Relaxed structures: Co3Sn2 with Zn on 4 of 8 Sn sites

The cell and atoms relaxed within their starting symmetry. The learned potential PET-MAD chose the sites of any additives.

The crystal (Co12Sn4Zn4), relaxed in r2SCAN:
{"group": "Pmc2_1", "cell": {"a": 5.035, "b": 7.933, "c": 7.046}, "sites": [["Co", "2a", 0, 0.1192, 0.0995], ["Co", "2b", 0.5, 0.3579, 0.9115], ["Co", "4c", 0.2356, 0.1131, 0.7818], ["Co", "4c", 0.2579, 0.3619, 0.2187], ["Sn", "2a", 0, 0.4012, 0.8896], ["Sn", "2b", 0.5, 0.3285, 0.5466], ["Zn", "2a", 0, 0.1567, 0.4475], ["Zn", "2b", 0.5, 0.0949, 0.1043]]}
